Relaxed surfaces of ThPt4Sr (F-43m)

Miller indices refer to the conventional cell with roughly a = 7.8 Å. A slab's termination, or an adsorbate's site, needn't be the most stable one. Unless it was free, the lattice is the bulk crystal's, which may come from another functional.

A (100) slab (16 Pt, 4 Sr and 4 Th atoms), relaxed in r2SCAN with the first 9 atoms held:
24
Lattice="5.5073 0 0 0 5.5073 0 0 0 30.2215" pbc="T T F"
Th 0 0 12.676
Pt 2.754 1.38 13.647
Pt 2.754 4.128 13.647
Sr 0 2.754 14.623
Pt 1.374 0 15.599
Pt 4.133 0 15.599
Th 2.754 2.754 16.57
Pt 0 1.374 17.542
Pt 0 4.133 17.542
Pt 1.437 0 7.987
Pt 4.07 0 7.987
Th 2.754 2.754 8.661
Pt 0 1.384 9.769
Pt 0 4.123 9.769
Sr 2.754 0 10.72
Pt 1.369 2.754 11.703
Pt 4.138 2.754 11.703
Sr 2.754 0 18.504
Pt 1.363 2.754 19.548
Pt 4.144 2.754 19.548
Th 0 0 20.337
Pt 2.754 1.306 21.378
Pt 2.754 4.201 21.378
Sr 0 2.754 22.662
